Relaxed structures from a DFT study of these cases:
- Al on Zn's site with added H near the interface of amorphous Al2O3 on amorphous InGaZn4O7
- Al on Zn's site near the interface of amorphous Al2O3 on amorphous InGaZn4O7

They can include metastable forms and reference structures, such as a clean host or a free molecule. Learned potentials proposed many of the starting structures, and made any amorphous part.

A periodic cell (Al53Ga11HIn11O155Zn43, charge +2), relaxed in r2SCAN:
274
Lattice="11 0 0 0 11 0 0 0 25.5228" pbc="T T T"
O 2.186 0.306 0.031
Zn 3.566 4.376 0.042
Al 3.625 1.342 0.054
Zn 0.562 1.318 0.22
O 5.524 3.891 0.171
O 8.563 7.742 0.187
Al 10.69 4.568 0.35
Zn 2.274 6.945 0.361
Zn 10.528 7.892 0.411
Zn 5.101 8.638 0.395
Ga 6.654 0.501 0.507
In 7.556 5.811 0.643
O 7.011 9.729 0.599
O 3.217 8.824 0.794
Zn 8.627 2.33 1.404
O 6.041 7.192 1.448
O 3.008 5.585 1.451
O 3.962 1.889 1.708
O 10.427 1.573 1.854
O 6.881 1.386 2.116
O 7.76 4.01 2.075
O 10.855 4.48 2.147
O 0.884 7.607 2.074
In 7.765 8.458 2.14
In 5.699 3.199 2.269
Zn 4.479 6.512 2.377
Zn 1.359 5.709 2.573
O 8.771 6.645 2.627
Zn 2.362 8.898 2.624
Zn 10.722 10.923 2.827
O 9.547 9.39 3.009
Ga 3.067 0.966 3.054
O 1.688 10.694 3.066
Zn 0.353 2.801 3.172
O 4.914 4.884 3.347
Zn 10.491 7.681 3.486
In 8.956 4.835 3.646
O 3.819 7.906 3.616
O 6.973 9.561 3.707
Zn 6.367 0.58 3.808
O 2.18 2.452 3.819
O 4.44 10.972 3.783
O 5.429 2.478 4.438
Zn 5.225 9.015 4.427
O 1.947 5.485 4.456
O 10.222 3.407 4.725
In 3.443 3.884 4.66
Ga 8.688 10.02 4.656
O 10.322 0.184 4.839
Zn 5.776 5.794 4.847
O 0.99 8.408 4.795
O 9.958 6.367 5.122
Zn 2.652 7.298 5.071
Zn 1.12 10.386 5.174
O 7.589 5.022 5.3
O 7.688 0.457 5.361
Zn 4.4 0.687 5.622
O 6.413 7.401 5.631
In 0.378 4.88 5.777
Zn 9.473 1.624 5.905
O 8.947 8.698 5.941
Ga 8.187 6.891 5.968
O 2.542 0.376 6.127
O 4.665 4.702 6.105
In 6.477 3.266 6.159
O 4.995 9.79 6.216
In 10.853 8.04 6.541
O 1.834 3.67 6.699
O 3.349 7.698 6.834
Zn 6.646 10.77 6.871
Zn 1.562 1.73 6.97
O 5.496 1.468 7.089
O 8.253 2.531 7.143
Zn 5.431 8.136 7.247
Zn 3.025 9.669 7.242
O 0.93 9.573 7.378
O 0.555 6.257 7.489
O 10.764 1.562 7.598
O 8.687 6.859 7.853
Zn 4.691 5.146 7.984
O 6.229 3.998 8.213
Zn 2.366 6.85 8.21
O 6.752 9.562 8.382
Zn 4.244 1.244 8.549
Zn 9.719 2.919 8.542
Ga 1.975 3.908 8.55
Zn 0.116 10.872 8.522
O 5.702 6.744 8.611
Zn 6.99 2.279 8.72
Zn 7.32 5.542 8.718
O 2.609 2.208 8.908
O 3.904 10.344 8.884
Zn 10.227 5.81 8.965
O 3.135 5.193 9.153
In 8.319 8.52 9.213
O 0.395 4.121 9.449
O 8.798 4.507 9.423
O 9.608 10.13 9.643
O 2.216 7.799 9.821
O 5.714 1.37 9.944
Zn 5.68 10.234 9.99
O 8.576 2.037 10.06
O 1.238 0.057 10.158
O 10.287 7.125 10.534
Zn 5.593 7.253 10.452
In 2.876 9.644 10.589
Ga 8.598 0.347 10.74
O 7.618 7.194 10.711
In 2.184 1.762 10.973
Ga 8.391 3.666 11.112
Ga 1.045 7.286 11.083
Zn 3.45 5.12 11.2
O 4.763 8.842 11.21
O 7.27 10.203 11.172
Zn 10.941 10.206 11.31
Ga 5.412 2.464 11.374
O 6.582 3.908 11.357
Zn 0.348 4.431 11.414
O 3.723 3.208 11.545
O 3.468 0.31 11.797
Al 8.946 6.819 11.809
O 9.517 5.042 11.909
O 1.677 5.791 12.047
O 4.895 6.157 11.965
O 1.154 8.898 11.984
O 0.65 2.655 12.102
O 9.704 0.321 12.216
Zn 6.381 5.275 12.784
O 8.464 2.642 12.852
O 9.327 8.386 12.872
Zn 7.51 9.611 12.937
Zn 4.644 7.877 12.952
O 5.649 1.584 13.098
Ga 10.167 1.93 13.105
Al 4.105 0.521 13.398
O 7.981 6.286 13.512
Zn 0.323 8.585 13.673
H 9.217 8.155 13.824
Zn 9.567 5.211 13.921
O 2.93 7.563 13.87
Zn 4.298 3.254 14.036
Al 1.992 6.044 14.021
O 6.286 8.338 14.044
Ga 7.104 2.402 14.091
Zn 1.557 2.677 14.141
O 2.71 4.405 14.192
O 0.194 6.688 14.199
O 3.183 1.661 14.258
O 6.187 4.055 14.322
O 4.227 9.981 14.331
O 0.221 1.208 14.362
O 10.523 3.701 14.395
O 7.199 10.628 14.57
O 1.31 9.683 14.885
Al 7.445 7.314 14.961
Al 2.896 8.922 14.997
Al 5.773 9.786 15.27
Al 0.361 0.019 15.575
O 7.813 1.88 15.724
O 8.976 7.881 15.673
Al 8.135 0.172 15.943
O 1.787 5.949 15.94
O 9.713 10.402 15.902
O 4.311 5.667 15.99
Al 0.195 6.681 16.032
O 4.583 3.22 16.131
Al 10.765 3.755 16.119
Al 2.948 4.409 16.137
Al 5.865 4.74 16.063
O 1.49 3.224 16.244
O 6.744 6.348 16.186
O 5.324 0.139 16.544
O 10.065 5.419 16.529
O 3.183 8.363 16.618
O 6.387 8.874 16.666
Al 9.687 8.939 16.915
O 7.386 4.136 16.965
O 0.294 8.162 17.018
O 0.831 0.565 17.092
Al 4.827 1.765 17.102
O 9.824 2.883 17.245
Al 3.521 6.458 17.427
Al 7.947 2.501 17.518
Al 1.613 1.991 17.551
Al 8.564 5.301 17.565
O 7.738 0.017 17.686
Al 6.412 7.434 17.79
O 3.277 1.504 17.924
O 3.05 4.698 17.92
Al 1.887 8.608 17.853
Al 6.091 10.233 17.98
O 6.157 2.318 18.185
O 5.03 6.511 18.431
O 7.801 6.584 18.511
O 2.395 7.145 18.619
O 9.457 9.404 18.623
O 2.208 10.02 18.809
O 1.082 2.938 18.926
O 8.773 1.885 19.086
Al 10.19 3.05 19.121
O 9.178 4.562 19.111
O 5.969 8.791 19.05
Al 8.947 0.125 19.233
Al 3.332 0.312 19.243
O 5.095 0.113 19.316
Al 2.506 4.176 19.498
Al 5.745 3.079 19.712
O 6.463 4.676 20.041
Al 9.981 8.494 20.04
O 3.946 3.092 20.09
O 1.121 5.277 20.078
Al 5.189 5.905 20.09
O 0.714 8.395 20.091
O 10.665 0.234 20.242
Al 8.177 5.61 20.162
Al 2.011 6.937 20.339
Al 1.174 10.126 20.407
O 9.304 6.992 20.454
O 7.751 10.776 20.538
O 3.56 5.56 20.63
Al 5.036 8.625 20.563
O 2.443 0.401 20.773
Al 6.108 0.328 20.873
O 10.525 3.005 20.95
O 3.3 8.322 20.963
O 5.912 2.055 21.137
O 5.86 7.141 21.178
Al 0.562 4.339 21.433
O 9.525 9.173 21.633
Al 10.743 1.402 21.671
O 5.297 9.96 21.66
Al 4.261 2.617 21.84
O 2.186 3.745 22.044
O 8.379 5.533 22.028
O 1.827 6.633 22.143
Al 9.027 7.287 22.19
Al 8.401 10.46 22.221
O 0.953 10.044 22.336
O 9.23 1.103 22.514
Al 3.284 5.322 22.513
Al 2.354 0.299 22.568
Al 2.968 8.063 22.748
O 3.967 1.128 22.755
O 4.718 4.073 22.805
O 1.07 1.59 22.935
O 6.834 0.309 22.983
O 10.789 4.793 22.976
O 7.631 7.93 23.007
O 4.211 6.823 23.149
Al 5.973 7.212 23.084
Al 8.957 4.564 23.346
O 10.435 7.48 23.279
O 7.554 3.364 23.398
Al 10.62 9.3 23.369
Al 5.069 10.554 23.389
Al 7.903 1.644 23.546
O 3.253 9.84 23.494
Al 0.82 6.343 23.664
Al 1.647 3.241 23.776
O 8.964 9.931 23.893
Al 6.04 4.204 23.994
O 2.284 5.077 24.093
O 5.76 8.86 24.108
O 6.534 5.87 24.204
O 1.943 7.854 24.235
Al 7.702 8.878 24.562
O 3.034 2.719 24.75
Al 2.128 9.56 25.025
O 5.055 0.409 25.089
O 0.405 3.143 25.119
O 9.075 4.716 25.136
O 0.303 9.538 25.079
O 8.029 1.469 25.277
O 0.351 6.133 25.434

A periodic cell (Al53Ga11HIn11O155Zn43, charge +2), relaxed in r2SCAN:
274
Lattice="11 0 0 0 11 0 0 0 25.5228" pbc="T T T"
O 2.195 0.315 0.016
Al 3.635 1.351 0.03
Zn 3.581 4.372 0.047
Zn 0.571 1.333 0.189
O 5.535 3.901 0.164
O 8.572 7.751 0.189
Al 10.698 4.586 0.345
Zn 2.329 6.906 0.277
Zn 10.542 7.901 0.426
Zn 5.103 8.648 0.374
Ga 6.662 0.508 0.505
In 7.564 5.827 0.639
O 7.018 9.736 0.588
O 3.215 8.814 0.774
Zn 8.623 2.346 1.39
O 3.007 5.596 1.445
O 6.029 7.206 1.438
O 3.961 1.907 1.685
O 10.428 1.591 1.826
O 6.882 1.389 2.112
O 7.768 4.023 2.062
O 10.856 4.496 2.143
O 0.847 7.625 2.108
In 7.745 8.465 2.134
In 5.716 3.222 2.258
Zn 4.467 6.541 2.376
Zn 1.355 5.739 2.557
O 8.734 6.648 2.634
Zn 2.348 8.894 2.582
Zn 10.657 10.927 2.761
Ga 3.046 0.988 3.007
O 9.522 9.388 3.007
O 1.658 10.706 3.004
Zn 0.336 2.812 3.163
O 4.902 4.912 3.331
Zn 10.461 7.682 3.512
O 3.785 7.927 3.618
In 8.94 4.841 3.651
O 6.941 9.589 3.687
O 4.384 0.014 3.809
Zn 6.31 0.641 3.827
O 2.166 2.447 3.818
O 5.483 2.533 4.375
O 1.948 5.495 4.449
Zn 5.222 9.008 4.417
In 3.447 3.885 4.629
Ga 8.642 10.028 4.643
O 10.206 3.411 4.718
O 10.283 0.195 4.804
Zn 5.766 5.793 4.839
O 0.968 8.446 4.856
Zn 1.099 10.415 4.999
O 9.951 6.381 5.12
Zn 2.632 7.316 5.087
O 7.58 5.035 5.31
O 7.654 0.467 5.362
O 6.381 7.408 5.628
Zn 4.244 0.579 5.668
In 0.382 4.873 5.753
Zn 9.427 1.591 5.918
O 8.911 8.708 5.931
Ga 8.158 6.891 5.965
O 4.646 4.699 6.093
O 2.389 0.242 6.189
In 6.443 3.261 6.162
O 4.955 9.771 6.199
In 10.809 8.054 6.57
O 1.792 3.606 6.688
Zn 6.566 10.819 6.845
O 3.302 7.672 6.872
O 5.364 1.488 7.017
Zn 1.493 1.681 7.009
O 8.214 2.507 7.154
Zn 5.346 8.141 7.23
Zn 2.88 9.605 7.345
O 0.546 6.226 7.464
O 10.702 1.441 7.637
O 0.895 9.303 7.763
O 8.674 6.881 7.851
Zn 4.678 5.176 7.966
O 6.217 4.022 8.21
Zn 2.289 6.866 8.273
O 6.636 9.658 8.382
Ga 1.975 3.876 8.53
Zn 4.215 1.235 8.552
Zn 9.713 2.848 8.559
O 5.695 6.779 8.603
Zn 0.091 10.803 8.635
Zn 6.995 2.325 8.757
Zn 7.303 5.56 8.775
O 2.55 2.158 8.912
Zn 10.212 5.723 8.861
O 3.829 10.346 8.912
O 3.124 5.162 9.136
In 8.133 8.555 9.155
O 0.383 4.084 9.418
O 8.795 4.477 9.4
O 9.578 10 9.716
O 5.695 1.397 9.917
O 2.387 7.697 9.964
O 8.576 2.014 10.079
H 10.483 8.036 10.052
Zn 5.625 10.284 10.064
O 1.165 0.02 10.299
O 10.483 7.133 10.425
Zn 5.533 7.273 10.442
O 7.64 7.126 10.628
In 2.846 9.643 10.647
Ga 8.586 0.313 10.759
In 2.175 1.742 10.998
Ga 8.412 3.689 11.116
Zn 3.496 5.094 11.183
O 4.76 8.853 11.242
O 7.226 10.222 11.207
O 6.594 3.918 11.334
Ga 1.252 7.244 11.278
Ga 5.419 2.471 11.373
Zn 0.36 4.404 11.374
O 3.725 3.193 11.526
Zn 10.894 10.157 11.52
O 3.519 0.323 11.782
O 9.57 5.149 11.835
Al 8.866 6.89 11.882
O 4.919 6.152 11.953
O 0.648 2.658 12.103
O 1.713 5.681 12.099
O 1.159 8.855 12.101
O 9.645 0.36 12.269
O 9.333 8.451 12.623
O 8.488 2.729 12.849
Zn 6.394 5.272 12.79
Zn 4.712 7.872 12.988
Zn 7.712 9.579 12.968
O 5.677 1.6 13.089
Ga 10.174 1.971 13.138
Al 4.149 0.504 13.392
O 8.02 6.277 13.493
Zn 10.931 8.547 13.739
O 2.974 7.506 13.843
Zn 9.675 5.236 13.866
Ga 7.127 2.418 14.083
Zn 4.32 3.236 14.064
Al 2.017 6.02 14.077
O 6.347 8.316 14.065
Zn 1.586 2.648 14.172
O 2.727 4.377 14.235
O 0.209 6.625 14.207
O 0.259 1.173 14.329
O 3.215 1.634 14.253
O 6.2 4.063 14.321
O 4.227 9.948 14.305
O 10.516 3.661 14.396
O 7.211 10.625 14.555
O 1.207 9.574 14.826
Al 7.577 7.328 14.946
Al 2.84 8.893 14.927
Al 5.793 9.751 15.245
Al 0.368 10.972 15.537
O 7.83 1.882 15.706
O 9.097 7.807 15.76
Al 8.132 0.169 15.936
O 9.71 10.392 15.906
O 4.339 5.668 15.989
O 1.803 5.968 15.971
O 4.596 3.218 16.134
Al 10.764 3.732 16.125
Al 5.9 4.76 16.057
Al 0.175 6.692 16.052
Al 2.972 4.394 16.154
O 6.824 6.354 16.166
O 1.496 3.213 16.251
O 5.338 0.133 16.529
O 10.091 5.382 16.543
O 3.183 8.391 16.566
O 6.452 8.892 16.665
O 0.89 0.517 17.038
O 7.4 4.126 16.966
Al 9.732 8.946 16.95
Al 4.838 1.757 17.096
O 0.33 8.165 17.066
O 9.843 2.829 17.246
Al 3.53 6.465 17.41
Al 1.615 1.962 17.543
Al 7.956 2.485 17.522
Al 8.562 5.32 17.544
O 7.752 0.06 17.691
Al 6.44 7.446 17.775
Al 1.93 8.634 17.829
O 3.288 1.508 17.925
O 3.072 4.704 17.924
Al 6.111 10.244 17.969
O 6.162 2.317 18.183
O 5.054 6.519 18.406
O 7.808 6.589 18.522
O 2.441 7.179 18.615
O 9.468 9.428 18.642
O 2.229 10.029 18.82
O 1.092 2.922 18.92
O 5.975 8.802 19.038
O 8.772 1.905 19.117
Al 10.198 3.056 19.119
O 9.193 4.57 19.091
Al 8.958 0.144 19.242
Al 3.349 0.324 19.249
O 5.112 0.123 19.312
Al 2.517 4.17 19.491
Al 5.755 3.086 19.705
O 6.473 4.682 20.035
Al 10.003 8.504 20.046
O 3.954 3.092 20.094
O 1.14 5.284 20.059
Al 8.195 5.616 20.148
Al 5.205 5.918 20.07
O 0.732 8.402 20.114
O 10.684 0.25 20.245
Al 2.03 6.949 20.325
Al 1.192 10.134 20.411
O 9.326 6.999 20.451
O 7.763 10.783 20.542
O 3.58 5.571 20.624
Al 5.048 8.638 20.553
O 2.46 0.413 20.78
Al 6.121 0.337 20.864
O 10.539 3.024 20.95
O 3.314 8.335 20.959
O 5.926 2.064 21.136
O 5.868 7.153 21.17
Al 0.574 4.363 21.423
O 9.536 9.184 21.636
Al 10.755 1.419 21.669
O 5.307 9.973 21.653
Al 4.282 2.624 21.84
O 2.192 3.768 22.045
O 8.386 5.543 22.019
O 1.838 6.636 22.131
Al 9.034 7.296 22.181
Al 8.412 10.472 22.222
O 0.963 10.06 22.346
O 9.242 1.115 22.513
Al 3.297 5.336 22.503
Al 2.365 0.314 22.571
Al 2.978 8.076 22.733
O 3.979 1.141 22.763
O 4.728 4.083 22.803
O 1.08 1.607 22.938
O 6.845 0.319 22.983
O 10.8 4.811 22.97
O 7.641 7.939 23.002
O 4.218 6.838 23.149
Al 5.982 7.224 23.072
Al 8.967 4.577 23.339
O 10.437 7.491 23.277
O 7.564 3.377 23.395
Al 10.626 9.309 23.369
Al 5.082 10.563 23.382
Al 7.911 1.656 23.539
O 3.267 9.849 23.489
Al 0.818 6.357 23.647
Al 1.654 3.262 23.768
O 8.974 9.942 23.894
Al 6.051 4.218 23.988
O 2.302 5.102 24.096
O 5.77 8.87 24.097
O 6.541 5.884 24.2
O 1.939 7.873 24.21
Al 7.714 8.885 24.557
O 3.038 2.733 24.739
Al 2.131 9.568 25.011
O 5.063 0.412 25.087
O 0.415 3.164 25.112
O 9.086 4.735 25.128
O 0.307 9.547 25.086
O 8.034 1.479 25.27
O 0.369 6.15 25.431

A periodic cell (Al53Ga11HIn11O155Zn43, charge +2), relaxed in r2SCAN:
274
Lattice="11 0 0 0 11 0 0 0 25.5228" pbc="T T T"
O 2.19 0.309 0.026
Al 3.629 1.343 0.048
Zn 3.583 4.386 0.033
Zn 0.565 1.323 0.187
O 5.533 3.894 0.162
O 8.568 7.745 0.186
Al 10.689 4.577 0.343
Zn 2.295 6.929 0.32
Zn 10.533 7.896 0.392
Zn 5.104 8.638 0.373
Ga 6.659 0.498 0.505
In 7.556 5.816 0.632
O 7.016 9.726 0.591
O 3.221 8.82 0.781
Zn 8.63 2.315 1.402
O 3.005 5.591 1.442
O 6.033 7.196 1.441
O 3.973 1.866 1.711
O 10.434 1.564 1.837
O 6.889 1.363 2.121
O 7.769 4 2.051
O 10.853 4.474 2.143
O 0.879 7.603 2.087
In 7.756 8.456 2.13
In 5.718 3.191 2.248
Zn 4.473 6.519 2.369
Zn 1.361 5.706 2.559
O 8.737 6.628 2.627
Zn 2.367 8.883 2.594
Zn 10.683 10.904 2.78
Ga 3.071 0.954 3.048
O 9.539 9.364 3.017
O 1.677 10.683 3.034
Zn 0.35 2.782 3.164
O 4.884 4.869 3.309
Zn 10.476 7.653 3.47
In 8.961 4.805 3.621
O 3.81 7.907 3.619
O 6.97 9.576 3.691
Zn 6.326 0.619 3.845
O 2.171 2.416 3.833
O 4.405 10.972 3.855
O 5.495 2.503 4.374
Zn 5.264 8.967 4.423
O 1.941 5.462 4.451
In 3.443 3.855 4.638
O 10.216 3.383 4.716
Ga 8.662 10.006 4.657
O 10.298 0.167 4.818
Zn 5.787 5.719 4.794
O 0.973 8.413 4.823
Zn 1.104 10.38 5.042
O 9.958 6.361 5.089
Zn 2.628 7.284 5.053
O 7.597 4.982 5.286
O 7.675 0.444 5.382
O 6.39 7.35 5.555
Zn 4.289 0.475 5.729
In 0.376 4.838 5.765
Zn 9.442 1.576 5.927
Ga 8.169 6.845 5.894
O 8.9 8.684 5.969
In 6.449 3.201 6.146
O 4.655 4.679 6.082
O 2.42 0.214 6.203
O 5.08 9.697 6.245
In 10.826 8 6.532
O 1.808 3.59 6.695
O 3.267 7.674 6.845
Zn 6.645 10.763 6.903
Zn 1.512 1.66 6.999
O 5.396 1.429 7.052
Zn 5.288 7.998 7.148
O 8.218 2.494 7.161
Zn 2.807 9.572 7.404
O 0.529 6.193 7.462
O 10.711 1.474 7.627
O 0.816 9.382 7.651
O 8.659 6.771 7.775
Zn 4.654 5.099 7.971
O 6.178 3.938 8.193
Zn 2.292 6.8 8.24
Ga 1.951 3.845 8.549
O 6.851 9.791 8.547
Zn 4.205 1.229 8.565
Zn 9.706 2.87 8.562
Zn 7.302 5.462 8.613
O 5.72 6.723 8.553
Zn 0.084 10.84 8.64
Zn 6.977 2.247 8.74
O 2.539 2.132 8.922
O 3.793 10.336 8.91
Zn 10.231 5.747 8.969
In 8.362 8.48 8.975
O 3.11 5.14 9.128
O 0.359 4.054 9.428
O 8.759 4.476 9.399
O 9.536 10.079 9.713
O 2.312 7.723 9.873
O 5.696 1.352 9.963
Zn 5.567 10.266 9.992
O 8.539 2.006 10.087
O 1.129 0.008 10.31
O 10.335 7.091 10.441
Zn 5.594 7.26 10.397
Ga 8.564 0.314 10.733
O 7.632 7.463 10.69
In 2.823 9.611 10.682
In 2.144 1.722 11.016
Ga 8.375 3.688 11.122
Ga 1.065 7.258 11.095
Zn 3.459 5.131 11.213
O 4.781 8.85 11.176
H 7.311 9.274 11.217
O 6.563 3.924 11.341
Ga 5.388 2.483 11.383
Zn 0.33 4.431 11.4
Zn 10.814 10.015 11.418
O 7.194 10.227 11.441
O 3.691 3.204 11.499
O 3.507 0.313 11.786
Al 8.972 6.967 11.772
O 9.502 5.092 11.851
O 4.938 6.174 11.918
O 1.681 5.75 12.041
O 1.197 8.828 12.045
O 0.6 2.654 12.09
O 9.582 0.287 12.297
O 9.465 8.508 12.63
O 8.446 2.664 12.842
Zn 6.426 5.322 12.779
Zn 4.758 7.895 12.965
O 5.652 1.624 13.112
Ga 10.144 1.964 13.135
Zn 8.23 9.847 13.235
Al 4.127 0.526 13.4
O 8.04 6.361 13.447
Zn 0.103 8.539 13.71
O 3.006 7.539 13.843
Zn 9.644 5.273 13.853
Al 2.023 6.063 14.024
Ga 7.108 2.445 14.111
Zn 4.312 3.26 14.062
O 6.298 8.322 14.128
O 3.175 1.672 14.223
Zn 1.552 2.687 14.155
O 2.722 4.417 14.202
O 0.219 6.63 14.205
O 0.235 1.183 14.322
O 6.21 4.104 14.314
O 4.237 9.991 14.323
O 10.475 3.68 14.385
O 7.248 10.655 14.615
O 1.262 9.615 14.838
Al 7.567 7.353 14.926
Al 2.887 8.91 14.943
Al 5.812 9.747 15.238
Al 0.381 10.994 15.539
O 7.811 1.917 15.741
O 9.075 7.856 15.75
O 9.713 10.43 15.921
Al 8.137 0.217 16.011
O 4.355 5.694 15.983
O 1.826 6.003 15.958
Al 0.195 6.703 16.046
O 4.599 3.236 16.115
Al 10.741 3.756 16.112
Al 2.966 4.438 16.131
Al 5.907 4.788 16.053
O 1.483 3.253 16.227
O 6.874 6.364 16.182
O 5.356 0.163 16.529
O 10.083 5.413 16.532
O 3.203 8.4 16.585
O 6.441 8.919 16.694
Al 9.733 8.964 16.946
O 0.899 0.554 17.034
O 7.388 4.152 16.977
Al 4.845 1.783 17.094
O 0.335 8.184 17.05
O 9.841 2.846 17.242
Al 3.535 6.493 17.401
Al 1.621 2.003 17.523
Al 7.953 2.537 17.549
Al 8.533 5.378 17.517
O 7.746 0.068 17.737
Al 6.439 7.478 17.792
Al 1.931 8.646 17.833
O 3.29 1.535 17.915
O 3.074 4.723 17.908
Al 6.094 10.261 17.977
O 6.16 2.343 18.195
O 5.055 6.538 18.405
O 7.802 6.623 18.545
O 2.437 7.189 18.617
O 9.476 9.44 18.643
O 2.223 10.048 18.817
O 1.094 2.95 18.907
O 8.778 1.926 19.124
Al 10.2 3.083 19.109
O 9.183 4.591 19.064
O 5.964 8.824 19.058
Al 3.337 0.351 19.241
O 5.098 0.145 19.314
Al 8.956 0.16 19.256
Al 2.518 4.19 19.473
Al 5.745 3.102 19.718
O 6.471 4.696 20.04
Al 10.002 8.511 20.046
O 3.943 3.106 20.09
O 1.144 5.293 20.063
Al 8.199 5.626 20.142
Al 5.206 5.934 20.068
O 0.733 8.414 20.113
O 10.679 0.259 20.251
Al 2.029 6.96 20.328
Al 1.19 10.145 20.41
O 9.343 6.998 20.458
O 3.581 5.583 20.623
Al 5.037 8.651 20.565
O 7.758 10.8 20.553
O 2.453 0.428 20.779
Al 6.11 0.351 20.861
O 10.543 3.036 20.943
O 3.306 8.345 20.969
O 5.907 2.074 21.145
O 5.862 7.166 21.176
Al 0.585 4.365 21.425
O 9.532 9.189 21.639
Al 10.75 1.432 21.669
O 5.298 9.99 21.657
Al 4.252 2.634 21.84
O 2.201 3.759 22.049
O 8.387 5.544 22.017
O 1.837 6.639 22.136
Al 9.037 7.296 22.184
Al 8.407 10.479 22.227
O 0.964 10.062 22.346
O 9.241 1.123 22.519
Al 3.297 5.34 22.503
Al 2.359 0.317 22.572
Al 2.974 8.078 22.743
O 3.966 1.15 22.772
O 4.72 4.086 22.807
O 1.074 1.61 22.941
O 6.842 0.323 22.997
O 10.803 4.81 22.97
O 7.642 7.933 23.006
Al 5.98 7.224 23.073
O 4.215 6.839 23.153
Al 8.969 4.575 23.332
O 10.44 7.493 23.284
O 7.564 3.378 23.394
Al 10.624 9.314 23.363
Al 5.077 10.572 23.386
Al 7.908 1.659 23.547
O 3.263 9.851 23.495
Al 0.823 6.353 23.652
Al 1.653 3.259 23.776
O 8.971 9.943 23.896
Al 6.049 4.214 23.983
O 2.296 5.095 24.095
O 5.769 8.871 24.096
O 6.534 5.881 24.2
O 1.94 7.868 24.223
Al 7.71 8.884 24.555
O 3.027 2.731 24.767
Al 2.131 9.567 25.015
O 5.059 0.411 25.092
O 0.403 3.155 25.113
O 9.081 4.735 25.122
O 0.305 9.548 25.083
O 8.03 1.475 25.276
O 0.36 6.141 25.431
